Relaxed point defects in Ba2GaSe4 (P21/c)

Each is one defect in a periodic cell, named by the atoms that it adds and removes. Nearby atoms may have rearranged, and its site needn't be the most stable one. Unless it was free, the lattice is the bulk crystal's, which may come from another functional.

Se in place of one Ba atom (Ba31Ga16Se65, charge -4), loosely relaxed in r2SCAN+rVV10:
112
Lattice="0 -12.8757 0 -13.2289 0 0.0012 5.1139 0 -19.9756" pbc="T T T"
Se 3.612 -11.375 -19.671
Se 0.008 -8.096 -19.658
Se -0.029 -1.655 -19.736
Se 3.589 -4.946 -19.624
Ba 3.361 -1.703 -19.264
Ba 3.38 -8.169 -19.202
Ba 0.192 -11.344 -19.016
Ba 0.193 -4.877 -19
Ga -6.047 -1.152 -18.104
Ga -3.535 -10.847 -18.03
Ga -6.042 -7.636 -17.96
Ga -3.504 -4.335 -18.038
Se -5.802 -11.643 -17.754
Se -3.789 -1.94 -17.771
Se -3.808 -8.435 -17.649
Se -5.728 -5.221 -17.506
Se -7.872 -1.771 -16.742
Se -7.896 -8.213 -16.635
Se -1.855 -11.387 -16.471
Se 1.756 -9.367 -16.497
Se 1.679 -6.967 -16.498
Se 1.707 -2.9 -16.519
Se 1.743 -0.503 -16.507
Se -1.852 -4.915 -16.414
Ba -8.698 -4.942 -16.234
Ba -8.574 -11.407 -16.093
Ba -1.272 -8.277 -15.642
Ba -1.284 -1.61 -15.648
Ba -4.37 -4.933 -14.303
Se -6.018 -11.256 -14.064
Ba 3.092 -8.107 -13.773
Ba 3.129 -1.766 -13.787
Se -3.703 -8.082 -13.518
Se -7.289 -3.695 -13.471
Se -3.676 -1.809 -13.501
Se -7.312 -6.136 -13.442
Se 2.34 -11.413 -13.294
Se 2.317 -4.965 -13.301
Se -7.318 -0.186 -13.273
Se -7.337 -9.546 -13.118
Se 0.156 -8.469 -12.534
Se 0.2 -1.958 -12.488
Se -1.829 -11.597 -12.398
Se -1.761 -5.128 -12.25
Ga 0.418 -10.901 -12.005
Ga -2.028 -7.529 -11.966
Ga 0.479 -4.343 -11.967
Ga -2.042 -1.092 -11.963
Ba -5.61 -8.051 -10.878
Ba -5.637 -1.646 -10.923
Ba -8.856 -11.347 -10.765
Ba -8.859 -4.896 -10.765
Se -9.084 -8.12 -10.386
Se -9.09 -1.703 -10.349
Se -5.463 -11.282 -10.206
Se -5.452 -4.834 -10.219
Se 1.05 -11.163 -9.657
Se -2.517 -7.994 -9.671
Se -2.521 -1.561 -9.664
Se 1.079 -4.716 -9.64
Ba 0.813 -7.952 -9.313
Ba 0.839 -1.507 -9.231
Ba -2.335 -11.216 -9.013
Ba -2.313 -4.761 -8.948
Ga -6.049 -11.731 -7.975
Ga -8.576 -8.48 -8.035
Ga -6.048 -5.291 -7.973
Ga -8.565 -2.043 -7.992
Se -6.344 -7.679 -7.596
Se -6.322 -1.255 -7.631
Se -8.275 -10.86 -7.465
Se -8.268 -4.438 -7.475
Se -10.479 -7.879 -6.838
Se -10.434 -1.454 -6.737
Se -0.797 -9.139 -6.534
Se -0.78 -6.74 -6.533
Se -0.764 -2.727 -6.5
Se -0.746 -0.326 -6.493
Se -4.4 -11.172 -6.354
Se -4.401 -4.741 -6.352
Ba -11.186 -11.105 -6.051
Ba -11.191 -4.748 -6.084
Ba -3.696 -1.513 -5.679
Ba -3.719 -7.969 -5.641
Ba -7.075 -11.122 -4.213
Ba -7.058 -4.797 -4.229
Ba 0.529 -7.926 -3.729
Ba 0.812 -1.514 -3.748
Se -6.205 -1.535 -3.628
Se -9.817 -12.519 -3.518
Se -9.803 -9.258 -3.501
Se -6.196 -7.956 -3.53
Se -9.791 -6.604 -3.495
Se -9.854 -3.497 -3.471
Se -0.286 -11.107 -3.41
Se -0.26 -4.688 -3.326
Se -2.33 -1.25 -2.563
Se -2.38 -7.684 -2.485
Se -4.329 -10.957 -2.349
Se -4.333 -4.504 -2.33
Ga -2.074 -11.733 -2.022
Ga -2.091 -5.284 -1.989
Ga -4.566 -2.093 -2.01
Ga -4.572 -8.574 -1.934
Ba -8.4 -1.559 -1.198
Ba -11.338 -11.163 -1.015
Ba -8.274 -8.014 -0.909
Ba -11.35 -4.811 -0.91
Se -11.768 -1.567 -0.439
Se -8.003 -11.24 -0.338
Se -11.745 -7.981 -0.303
Se -8.007 -4.804 -0.306

Se in place of one Ba atom (Ba31Ga16Se65, charge +1, atomic moments summing to 0.7 μB), loosely relaxed in r2SCAN+rVV10:
112
Lattice="0 -12.8757 0 -13.2289 0 0.0012 5.1139 0 -19.9756" pbc="T T T"
Se 3.587 -11.36 -19.662
Se -0.026 -8.089 -19.658
Se -0.033 -1.654 -19.672
Se 3.582 -4.931 -19.596
Ba 3.369 -8.138 -19.188
Ba 3.365 -1.701 -19.212
Ba 0.197 -11.325 -19.032
Ba 0.196 -4.881 -18.991
Ga -3.485 -10.793 -18.031
Ga -6.003 -7.613 -17.963
Ga -3.493 -4.364 -18.014
Ga -6.015 -1.174 -17.964
Se -3.762 -8.404 -17.659
Se -3.779 -1.973 -17.649
Se -5.698 -11.658 -17.472
Se -5.714 -5.219 -17.451
Se -7.815 -8.232 -16.59
Se -7.848 -1.7 -16.574
Se 1.747 -2.838 -16.452
Se 1.722 -0.443 -16.471
Ba -8.726 -11.394 -16.419
Se -1.824 -11.352 -16.409
Se 1.76 -9.426 -16.429
Se 1.776 -7.032 -16.397
Se -1.827 -4.911 -16.397
Ba -8.706 -4.935 -16.239
Ba -1.195 -8.12 -15.686
Ba -1.213 -1.696 -15.657
Ba -4.359 -11.299 -14.354
Ba -4.376 -4.872 -14.304
Se -7.357 -10.186 -13.745
Ba 3.179 -1.785 -13.728
Se -3.717 -8.108 -13.566
Ba 3.232 -8.122 -13.649
Se -7.299 -6.102 -13.493
Se -3.769 -1.617 -13.54
Se -7.302 -3.712 -13.449
Se 2.309 -4.957 -13.327
Se 2.208 -11.386 -13.195
Se -7.805 -12.276 -12.69
Se 0.165 -8.343 -12.518
Se 0.159 -1.946 -12.519
Se -1.867 -11.58 -12.285
Se -1.795 -5.116 -12.308
Ga 0.46 -4.355 -12.003
Ga 0.25 -10.664 -11.909
Ga -2.081 -7.506 -11.942
Ga -2.069 -1.125 -11.931
Se -9.714 -11.66 -11.223
Ba -5.8 -8.177 -10.975
Ba -5.712 -1.644 -10.867
Ba -8.898 -4.969 -10.737
Se -9.151 -8.223 -10.421
Se -9.094 -1.699 -10.354
Se -5.238 -11.299 -10.338
Se -5.488 -4.895 -10.305
Se 1.079 -11.148 -9.704
Se -2.558 -8.014 -9.695
Se 1.049 -4.71 -9.67
Se -2.542 -1.589 -9.67
Ba 0.848 -7.916 -9.213
Ba 0.822 -1.527 -9.22
Ba -2.352 -4.793 -8.989
Ba -2.33 -11.215 -8.919
Ga -6.049 -11.695 -8.156
Ga -8.572 -8.573 -8.084
Ga -6.052 -5.346 -8.048
Ga -8.533 -2.016 -7.961
Se -8.299 -10.95 -7.689
Se -6.339 -7.734 -7.685
Se -6.309 -1.213 -7.65
Se -8.257 -4.422 -7.503
Se -10.366 -7.905 -6.704
Se -10.415 -1.465 -6.682
Se -4.419 -11.165 -6.456
Se -0.778 -9.151 -6.506
Se -0.78 -6.755 -6.496
Se -0.788 -2.713 -6.493
Se -0.755 -0.316 -6.491
Se -4.401 -4.753 -6.43
Ba -11.206 -11.141 -6.251
Ba -11.245 -4.722 -6.249
Ba -3.734 -7.978 -5.67
Ba -3.721 -1.517 -5.669
Ba -6.93 -11.189 -4.428
Ba -6.912 -4.757 -4.33
Ba 0.623 -7.938 -3.737
Ba 0.629 -1.505 -3.732
Se -6.248 -7.971 -3.556
Se -6.25 -1.533 -3.567
Se -9.831 -12.38 -3.49
Se -9.843 -9.984 -3.482
Se -9.84 -5.949 -3.488
Se -9.853 -3.553 -3.479
Se -0.226 -11.123 -3.329
Se -0.237 -4.685 -3.291
Se -2.364 -7.68 -2.486
Se -2.369 -1.24 -2.51
Se -4.34 -10.931 -2.351
Se -4.333 -4.498 -2.308
Ga -2.094 -11.714 -2.043
Ga -2.09 -5.285 -1.985
Ga -4.589 -2.101 -1.96
Ga -4.584 -8.541 -1.95
Ba -8.291 -8.013 -0.989
Ba -8.291 -1.58 -0.99
Ba -11.461 -11.193 -0.777
Ba -11.456 -4.763 -0.755
Se -8.054 -11.249 -0.304
Se -11.706 -7.971 -0.315
Se -8.053 -4.812 -0.292
Se -11.705 -1.534 -0.319

Se in place of one Ba atom (Ba31Ga16Se65, charge +3, atomic moments summing to 0.7 μB), loosely relaxed in r2SCAN+rVV10:
112
Lattice="0 -12.8757 0 -13.2289 0 0.0012 5.1139 0 -19.9756" pbc="T T T"
Se 3.588 -11.373 -19.682
Se -0.043 -8.11 -19.702
Se -0.046 -1.67 -19.657
Se 3.565 -4.945 -19.589
Ba 3.321 -8.156 -19.251
Ba 3.355 -1.713 -19.199
Ba 0.214 -11.339 -19.092
Ba 0.18 -4.901 -19.014
Ga -3.438 -10.834 -18.085
Ga -3.481 -4.371 -17.999
Ga -6.002 -1.188 -17.958
Ga -5.862 -7.621 -17.918
Se -3.669 -8.441 -17.642
Se -3.775 -1.988 -17.627
Se -5.666 -11.665 -17.503
Se -5.707 -5.244 -17.407
Ba -8.713 -11.433 -16.49
Se -1.751 -11.365 -16.486
Se 1.815 -9.433 -16.461
Se -7.718 -8.312 -16.505
Se 1.84 -7.037 -16.493
Se -7.823 -1.679 -16.528
Se -1.805 -4.926 -16.398
Se 1.793 -2.801 -16.403
Se 1.76 -0.406 -16.388
Ba -8.71 -4.874 -16.235
Ba -1.109 -8.128 -15.674
Ba -1.179 -1.696 -15.681
Ba -4.268 -11.286 -14.477
Se -7.084 -9.487 -14.305
Ba -4.338 -4.881 -14.304
Ba 3.184 -8.08 -13.736
Ba 3.199 -1.755 -13.654
Se -3.62 -8.132 -13.592
Se -3.735 -1.623 -13.591
Se -7.304 -3.716 -13.473
Se -7.326 -6.114 -13.448
Se 2.323 -4.958 -13.318
Se 2.666 -11.348 -12.778
Se 0.235 -8.449 -12.461
Se 0.161 -1.989 -12.507
Se -1.704 -11.634 -12.372
Se -6.845 -11.436 -12.347
Se -1.758 -5.19 -12.302
Ga 0.467 -4.377 -11.989
Ga -2.064 -1.147 -11.959
Ga -2.013 -7.582 -11.94
Ga 0.434 -10.783 -11.825
Ba -5.751 -8.059 -11.135
Ba -5.766 -1.702 -11.032
Ba -8.948 -4.858 -10.73
Se -9.455 -11.139 -10.619
Se -9.21 -8.701 -10.46
Se -5.438 -11.274 -10.379
Se -9.16 -1.533 -10.387
Se -5.547 -4.874 -10.319
Se -2.664 -8.057 -9.714
Se 1.06 -4.752 -9.655
Se -2.65 -1.578 -9.712
Se 0.902 -11.162 -9.498
Ba 0.677 -7.934 -9.174
Ba 0.777 -1.557 -9.211
Ba -2.337 -11.255 -8.989
Ba -2.403 -4.793 -9.007
Ga -6.27 -11.87 -8.106
Ga -6.141 -5.33 -8.067
Ga -8.582 -8.647 -7.962
Ga -8.636 -2.042 -8.036
Se -6.381 -7.773 -7.861
Se -6.349 -1.354 -7.771
Se -8.457 -11.045 -7.661
Se -8.343 -4.45 -7.516
Se -10.431 -7.924 -6.764
Se -10.45 -1.481 -6.67
Se -4.556 -11.168 -6.636
Se -0.88 -9.154 -6.459
Se -0.856 -6.758 -6.475
Se -4.484 -4.786 -6.456
Se -0.864 -2.742 -6.5
Se -0.849 -0.348 -6.494
Ba -11.363 -11.178 -6.167
Ba -11.31 -4.727 -6.225
Ba -3.819 -7.975 -5.694
Ba -3.788 -1.546 -5.662
Ba -6.955 -11.2 -4.338
Ba -6.96 -4.748 -4.298
Ba 0.577 -7.941 -3.716
Ba 0.598 -1.533 -3.726
Se -6.301 -7.977 -3.589
Se -6.292 -1.526 -3.555
Se -9.852 -12.381 -3.496
Se -9.869 -9.982 -3.482
Se -9.879 -5.984 -3.473
Se -9.894 -3.589 -3.466
Se -0.22 -11.135 -3.335
Se -0.239 -4.695 -3.278
Se -2.401 -7.665 -2.514
Se -2.394 -1.25 -2.509
Se -4.316 -10.918 -2.429
Se -4.343 -4.485 -2.33
Ga -2.092 -11.733 -2.066
Ga -4.615 -8.536 -1.997
Ga -2.106 -5.276 -1.989
Ga -4.617 -2.095 -1.952
Ba -8.3 -8.027 -0.998
Ba -8.321 -1.607 -0.97
Ba -11.458 -11.226 -0.783
Ba -11.479 -4.778 -0.729
Se -8.044 -11.266 -0.363
Se -8.084 -4.838 -0.28
Se -11.725 -1.557 -0.299
Se -11.734 -8.003 -0.193

Se in place of one Ba atom (Ba31Ga16Se65, charge -1, atomic moments summing to 0.7 μB), relaxed in r2SCAN+rVV10:
112
Lattice="0 -12.8757 0 -13.2289 0 0.0012 5.1139 0 -19.9756" pbc="T T T"
Se 3.545 -11.357 -19.735
Se -0.018 -8.066 -19.698
Se 3.619 -4.917 -19.662
Se -0.019 -1.649 -19.692
Ba 3.45 -8.153 -19.189
Ba 3.461 -1.669 -19.2
Ba 0.178 -11.303 -19.1
Ba 0.249 -4.872 -18.99
Ga -3.574 -10.87 -18.02
Ga -3.493 -4.323 -18.03
Ga -6.019 -7.624 -17.944
Ga -6.043 -1.132 -17.934
Se -3.776 -8.446 -17.651
Se -3.765 -1.929 -17.669
Se -5.81 -11.625 -17.46
Se -5.679 -5.227 -17.468
Se 1.639 -0.533 -16.67
Se 1.711 -9.328 -16.627
Se -7.849 -8.221 -16.635
Se -7.841 -1.862 -16.638
Se -1.828 -11.385 -16.456
Se 1.737 -6.802 -16.479
Se 1.767 -3.046 -16.467
Se -1.831 -4.916 -16.426
Se 2.963 -11.444 -16.191
Ba -8.678 -4.987 -16.233
Ba -1.205 -8.125 -15.67
Ba -1.223 -1.739 -15.626
Ba -4.464 -11.335 -14.406
Ba -4.364 -4.917 -14.323
Ba 3.271 -8.244 -13.85
Ba 3.303 -1.665 -13.854
Se -3.687 -8.127 -13.556
Se -3.702 -1.698 -13.543
Se -7.299 -12.539 -13.386
Se -7.286 -10.156 -13.358
Se -7.273 -6.139 -13.433
Se -7.255 -3.742 -13.442
Se 2.38 -4.978 -13.278
Se 2.286 -11.443 -13.207
Se 0.21 -8.42 -12.529
Se 0.228 -1.971 -12.526
Se -1.845 -11.601 -12.314
Se -1.748 -5.149 -12.327
Ga 0.382 -10.805 -11.973
Ga -2.006 -7.545 -11.971
Ga 0.513 -4.373 -12.006
Ga -2.008 -1.133 -11.959
Ba -5.734 -8.114 -10.966
Ba -5.743 -1.622 -10.963
Ba -8.859 -11.35 -10.706
Ba -8.893 -4.916 -10.737
Se -9.137 -8.137 -10.308
Se -5.491 -4.852 -10.272
Se -9.134 -1.71 -10.321
Se -5.476 -11.289 -10.212
Se -2.561 -8.018 -9.715
Se -2.568 -1.584 -9.701
Se 1.01 -11.168 -9.642
Se 1.036 -4.729 -9.643
Ba 0.824 -7.951 -9.235
Ba 0.819 -1.528 -9.237
Ba -2.364 -11.224 -8.984
Ba -2.347 -4.785 -9.015
Ga -6.052 -11.744 -7.975
Ga -8.573 -8.484 -7.972
Ga -6.05 -5.302 -8.02
Ga -8.577 -2.058 -7.982
Se -6.323 -7.696 -7.652
Se -6.333 -1.266 -7.639
Se -8.27 -4.448 -7.455
Se -8.275 -10.876 -7.432
Se -10.433 -7.904 -6.657
Se -10.432 -1.466 -6.667
Se -0.817 -9.142 -6.498
Se -0.803 -6.747 -6.509
Se -0.813 -2.726 -6.503
Se -0.798 -0.331 -6.502
Se -4.383 -11.188 -6.373
Se -4.382 -4.746 -6.411
Ba -11.287 -11.155 -6.233
Ba -11.276 -4.715 -6.244
Ba -3.733 -1.535 -5.657
Ba -3.737 -7.97 -5.64
Ba -6.936 -11.179 -4.303
Ba -6.914 -4.735 -4.307
Ba 0.632 -7.938 -3.737
Ba 0.624 -1.501 -3.732
Se -6.274 -7.945 -3.558
Se -6.259 -1.527 -3.558
Se -9.852 -12.376 -3.491
Se -9.864 -9.983 -3.472
Se -9.833 -5.931 -3.492
Se -9.851 -3.537 -3.484
Se -0.22 -11.124 -3.377
Se -0.204 -4.686 -3.327
Se -2.358 -7.667 -2.519
Se -2.375 -1.237 -2.548
Se -4.327 -10.895 -2.414
Se -4.312 -4.497 -2.336
Ga -2.088 -11.707 -2.063
Ga -4.581 -8.515 -1.977
Ga -2.062 -5.273 -2.014
Ga -4.577 -2.108 -1.968
Ba -8.298 -8.008 -0.952
Ba -8.301 -1.566 -0.975
Ba -11.502 -11.184 -0.742
Ba -11.444 -4.743 -0.745
Se -8.075 -11.246 -0.319
Se -11.662 -7.95 -0.349
Se -8.029 -4.795 -0.305
Se -11.669 -1.518 -0.345

Se in place of one Ba atom (Ba31Ga16Se65, charge -3, atomic moments summing to 0.7 μB), loosely relaxed in r2SCAN+rVV10:
112
Lattice="0 -12.8757 0 -13.2289 0 0.0012 5.1139 0 -19.9756" pbc="T T T"
Se 3.565 -11.35 -19.872
Se -0.037 -8.09 -19.709
Se 3.629 -4.914 -19.695
Se -0.028 -1.637 -19.72
Ba 3.403 -8.153 -19.114
Ba 3.42 -1.655 -19.109
Ba 0.289 -11.315 -18.975
Ba 0.242 -4.878 -18.976
Ga -3.566 -10.863 -18.01
Ga -3.532 -4.312 -18.026
Ga -5.992 -7.6 -17.94
Ga -6.016 -1.11 -17.95
Se -3.742 -1.909 -17.674
Se -3.751 -8.434 -17.642
Se -5.816 -11.603 -17.469
Se -5.727 -5.201 -17.472
Se 1.827 -9.411 -16.61
Se -7.807 -8.218 -16.627
Se -7.761 -1.913 -16.638
Se 1.804 -0.417 -16.618
Se 1.647 -6.643 -16.549
Se 1.703 -3.246 -16.547
Se -1.84 -11.386 -16.433
Se 3.303 -11.388 -16.442
Se -1.889 -4.928 -16.431
Ba -8.777 -4.995 -16.207
Ba -1.102 -8.146 -15.688
Ba -1.081 -1.742 -15.698
Ba -4.444 -11.344 -14.398
Ba -4.376 -4.913 -14.331
Ba 3.256 -1.559 -14.053
Ba 3.219 -8.338 -13.994
Se -3.66 -8.122 -13.563
Se -3.654 -1.697 -13.579
Se -7.281 -12.546 -13.351
Se -7.291 -6.135 -13.43
Se -7.275 -3.733 -13.431
Se -7.27 -10.161 -13.339
Se 2.205 -11.425 -13.168
Se 2.379 -5.011 -13.235
Se 0.204 -8.415 -12.462
Se 0.239 -1.969 -12.511
Se -1.763 -5.133 -12.298
Se -1.857 -11.578 -12.246
Ga -2.004 -7.535 -11.956
Ga 0.515 -4.374 -12.003
Ga -1.995 -1.118 -11.971
Ga 0.398 -10.814 -11.875
Ba -5.743 -8.114 -10.992
Ba -5.736 -1.618 -10.99
Ba -8.932 -11.348 -10.731
Ba -8.908 -4.908 -10.745
Se -9.142 -8.135 -10.286
Se -5.503 -4.852 -10.261
Se -9.126 -1.705 -10.294
Se -5.496 -11.284 -10.195
Se -2.59 -8.013 -9.695
Se -2.574 -1.585 -9.705
Se 1.02 -4.718 -9.616
Se 0.967 -11.148 -9.506
Ba 0.809 -7.939 -9.215
Ba 0.817 -1.517 -9.237
Ba -2.377 -11.221 -8.958
Ba -2.358 -4.781 -9.013
Ga -6.064 -11.746 -7.964
Ga -8.581 -8.494 -7.969
Ga -6.065 -5.321 -8.016
Ga -8.578 -2.057 -7.974
Se -6.323 -7.715 -7.655
Se -6.328 -1.271 -7.637
Se -8.287 -10.885 -7.418
Se -8.274 -4.452 -7.435
Se -10.432 -7.909 -6.634
Se -10.434 -1.472 -6.647
Se -0.833 -9.107 -6.458
Se -0.819 -6.711 -6.503
Se -0.823 -2.76 -6.516
Se -0.811 -0.364 -6.478
Se -4.394 -11.191 -6.354
Se -4.401 -4.753 -6.407
Ba -11.306 -11.156 -6.227
Ba -11.282 -4.719 -6.244
Ba -3.747 -7.958 -5.627
Ba -3.739 -1.555 -5.648
Ba -6.943 -11.181 -4.29
Ba -6.92 -4.74 -4.289
Ba 0.62 -7.933 -3.723
Ba 0.618 -1.516 -3.727
Se -6.292 -7.949 -3.567
Se -6.277 -1.534 -3.577
Se -9.855 -12.375 -3.486
Se -0.21 -11.134 -3.482
Se -9.864 -9.98 -3.466
Se -9.839 -5.935 -3.492
Se -9.856 -3.54 -3.485
Se -0.204 -4.697 -3.338
Se -2.379 -1.255 -2.576
Se -2.375 -7.686 -2.513
Se -4.358 -10.924 -2.405
Se -4.31 -4.494 -2.363
Ga -2.088 -11.707 -2.156
Ga -4.606 -8.549 -1.974
Ga -2.065 -5.286 -2.02
Ga -4.584 -2.103 -1.981
Ba -8.288 -1.559 -0.961
Ba -8.292 -8.015 -0.933
Ba -11.523 -11.183 -0.755
Ba -11.465 -4.74 -0.738
Se -11.658 -1.511 -0.358
Se -8.055 -11.245 -0.303
Se -11.655 -7.952 -0.345
Se -8.072 -4.795 -0.308

Se in place of one Ga atom (Ba32Ga15Se65, charge +1), loosely relaxed in r2SCAN+rVV10:
112
Lattice="0 -12.8757 0 -13.2289 0 0.0012 5.1139 0 -19.9756" pbc="T T T"
Se -0.064 -8.076 -19.678
Se -0.056 -1.639 -19.669
Se 3.594 -11.361 -19.633
Se 3.59 -4.917 -19.632
Ba 3.355 -8.132 -19.217
Ba 3.356 -1.695 -19.212
Ba 0.195 -11.313 -19.002
Ba 0.192 -4.874 -19.002
Ga -3.502 -10.8 -18.026
Ga -6.028 -7.608 -17.966
Ga -3.504 -4.362 -18.025
Ga -6.023 -1.174 -17.97
Se -3.788 -8.409 -17.657
Se -3.784 -1.972 -17.649
Se -5.721 -11.657 -17.467
Se -5.724 -5.218 -17.465
Se -7.882 -8.203 -16.657
Se -7.873 -1.764 -16.654
Se 1.738 -9.338 -16.523
Se 1.722 -6.942 -16.513
Se 1.747 -2.902 -16.496
Se 1.734 -0.508 -16.486
Se -1.835 -11.364 -16.421
Se -1.838 -4.924 -16.42
Ba -8.723 -11.388 -16.25
Ba -8.726 -4.942 -16.252
Ba -1.193 -8.142 -15.683
Ba -1.19 -1.703 -15.665
Ba -4.36 -11.352 -14.336
Ba -4.364 -4.911 -14.33
Ba 3.155 -8.159 -13.812
Ba 3.165 -1.727 -13.747
Se -3.702 -8.135 -13.573
Se -3.715 -1.698 -13.556
Se -7.3 -12.554 -13.476
Se -7.289 -10.158 -13.48
Se -7.315 -6.123 -13.466
Se -7.286 -3.73 -13.489
Se 2.312 -11.41 -13.32
Se 2.315 -4.981 -13.31
Se 0.171 -8.43 -12.52
Se 0.165 -1.991 -12.503
Se -1.782 -11.615 -12.299
Se -1.783 -5.171 -12.302
Ga 0.465 -10.822 -11.999
Ga -2.044 -7.566 -11.963
Ga 0.465 -4.384 -11.997
Ga -2.055 -1.137 -11.946
Ba -5.732 -8.078 -11.026
Ba -5.746 -1.642 -10.981
Ba -8.926 -11.364 -10.782
Ba -8.915 -4.881 -10.767
Se -9.191 -8.113 -10.452
Se -5.534 -11.273 -10.268
Se -5.511 -4.845 -10.291
Se -9.135 -1.695 -10.323
Se -2.614 -8.013 -9.698
Se -2.619 -1.572 -9.683
Se 1.049 -11.157 -9.643
Se 1.038 -4.732 -9.642
Ba 0.742 -7.953 -9.278
Ba 0.782 -1.516 -9.242
Ba -2.354 -11.217 -9.009
Ba -2.36 -4.771 -9.006
Ga -6.004 -11.761 -8.018
Se -8.609 -8.545 -7.972
Ga -6.038 -5.264 -8.032
Ga -8.583 -2.065 -7.987
Se -6.182 -7.693 -7.696
Se -6.339 -1.265 -7.639
Se -8.274 -4.466 -7.466
Se -8.303 -11.055 -7.4
Se -10.437 -1.465 -6.679
Se -10.477 -7.917 -6.635
Se -0.785 -9.147 -6.492
Se -0.742 -6.754 -6.493
Se -0.83 -2.711 -6.487
Se -0.821 -0.319 -6.498
Se -4.393 -11.164 -6.395
Se -4.389 -4.742 -6.405
Ba -11.299 -4.653 -6.257
Ba -11.351 -11.205 -6.209
Ba -3.687 -7.954 -5.594
Ba -3.746 -1.525 -5.631
Ba -6.923 -4.733 -4.288
Ba -6.908 -11.184 -4.24
Ba 0.598 -1.501 -3.703
Se -6.278 -7.953 -3.576
Ba 0.578 -7.932 -3.65
Se -6.286 -1.52 -3.556
Se -9.854 -12.361 -3.51
Se -9.872 -9.968 -3.497
Se -9.864 -5.953 -3.525
Se -9.872 -3.559 -3.506
Se -0.235 -11.119 -3.319
Se -0.238 -4.675 -3.32
Se -2.401 -7.643 -2.493
Se -2.397 -1.222 -2.508
Se -4.314 -10.9 -2.324
Se -4.33 -4.464 -2.329
Ga -2.08 -11.71 -1.996
Ga -4.621 -8.512 -1.954
Ga -2.088 -5.245 -1.997
Ga -4.617 -2.076 -1.948
Ba -8.311 -8.002 -0.976
Ba -8.313 -1.568 -0.966
Ba -11.465 -11.186 -0.754
Ba -11.468 -4.744 -0.756
Se -8.061 -11.239 -0.314
Se -11.703 -7.957 -0.339
Se -8.067 -4.802 -0.313
Se -11.7 -1.52 -0.345

Se in place of one Ga atom (Ba32Ga15Se65, charge -1), relaxed in r2SCAN+rVV10:
112
Lattice="0 -12.8757 0 -13.2289 0 0.0012 5.1139 0 -19.9756" pbc="T T T"
Se -0.06 -8.069 -19.664
Se -0.056 -1.632 -19.695
Se 3.56 -11.348 -19.641
Se 3.569 -4.918 -19.619
Ba 3.342 -8.13 -19.204
Ba 3.346 -1.683 -19.226
Ba 0.173 -11.306 -18.976
Ba 0.184 -4.868 -18.995
Ga -3.531 -10.786 -17.993
Ga -6.03 -7.598 -17.969
Ga -3.516 -4.346 -18.022
Ga -6.028 -1.157 -17.973
Se -3.786 -8.385 -17.655
Se -3.779 -1.95 -17.676
Se -5.733 -5.203 -17.453
Se -5.743 -11.647 -17.439
Se -7.881 -8.191 -16.653
Se -7.884 -1.764 -16.67
Se 1.743 -9.34 -16.473
Se 1.728 -6.946 -16.459
Se 1.747 -2.889 -16.492
Se 1.733 -0.495 -16.484
Se -1.866 -11.346 -16.386
Se -1.849 -4.911 -16.414
Ba -8.738 -11.376 -16.237
Ba -8.737 -4.944 -16.224
Ba -1.193 -1.688 -15.671
Ba -1.201 -8.135 -15.643
Ba -4.371 -4.927 -14.305
Ba -4.377 -11.358 -14.231
Ba 3.167 -8.171 -13.681
Ba 3.181 -1.712 -13.719
Se -3.737 -8.134 -13.551
Se -3.705 -1.719 -13.586
Se -7.329 -12.565 -13.484
Se -7.308 -10.169 -13.495
Se -7.308 -6.123 -13.472
Se -7.289 -3.728 -13.475
Se 2.369 -11.412 -13.267
Se 2.335 -4.972 -13.312
Se 0.154 -8.441 -12.516
Se 0.191 -2.008 -12.548
Se -1.739 -11.639 -12.35
Se -1.774 -5.194 -12.329
Ga 0.487 -10.834 -11.996
Ga 0.471 -4.391 -12.007
Ga -2.023 -1.152 -11.993
Ga -2.065 -7.585 -11.945
Ba -5.733 -1.686 -10.996
Ba -5.783 -8.119 -10.931
Ba -8.845 -11.346 -10.661
Ba -8.918 -4.924 -10.73
Se -5.393 -11.308 -10.549
Se -9.189 -8.129 -10.317
Se -5.528 -4.896 -10.275
Se -9.137 -1.707 -10.321
Se -2.561 -1.625 -9.75
Se 1.016 -11.168 -9.65
Se -2.618 -8.034 -9.693
Se 1.019 -4.729 -9.665
Ba 0.781 -7.951 -9.229
Ba 0.814 -1.521 -9.249
Ba -2.34 -11.26 -9.029
Ba -2.383 -4.799 -9.02
Se -5.33 -12.113 -8.075
Ga -6.11 -5.363 -8.018
Ga -8.623 -2.056 -7.964
Ga -8.69 -8.583 -7.932
Se -6.281 -1.575 -7.692
Se -6.407 -7.743 -7.631
Se -8.482 -10.899 -7.489
Se -8.328 -4.472 -7.463
Se -10.461 -1.443 -6.656
Se -10.511 -7.801 -6.647
Se -0.87 -9.072 -6.489
Se -0.827 -6.676 -6.524
Se -0.821 -2.743 -6.519
Se -0.807 -0.347 -6.531
Se -4.43 -4.74 -6.438
Ba -11.34 -11.085 -6.262
Ba -11.301 -4.685 -6.234
Se -4.078 -11.093 -6.095
Ba -3.763 -7.871 -5.662
Ba -3.716 -1.514 -5.676
Ba -6.954 -11.118 -4.57
Ba -6.94 -4.712 -4.338
Ba 0.604 -7.908 -3.77
Ba 0.608 -1.464 -3.756
Se -6.283 -7.935 -3.556
Se -6.273 -1.486 -3.598
Se -9.846 -12.339 -3.507
Se -9.87 -9.945 -3.468
Se -9.856 -5.906 -3.481
Se -9.873 -3.511 -3.464
Se -0.267 -11.093 -3.311
Se -0.247 -4.655 -3.289
Se -2.398 -7.667 -2.501
Se -2.396 -1.204 -2.518
Se -4.412 -10.926 -2.29
Se -4.346 -4.47 -2.322
Ga -2.143 -11.671 -2.021
Ga -4.626 -8.53 -1.952
Ga -2.103 -5.272 -1.994
Ga -4.616 -2.068 -1.987
Ba -8.315 -8.006 -0.988
Ba -8.306 -1.539 -1.013
Ba -11.48 -11.17 -0.765
Ba -11.473 -4.731 -0.75
Se -8.086 -11.232 -0.271
Se -11.71 -7.943 -0.337
Se -8.071 -4.793 -0.302
Se -11.705 -1.503 -0.344
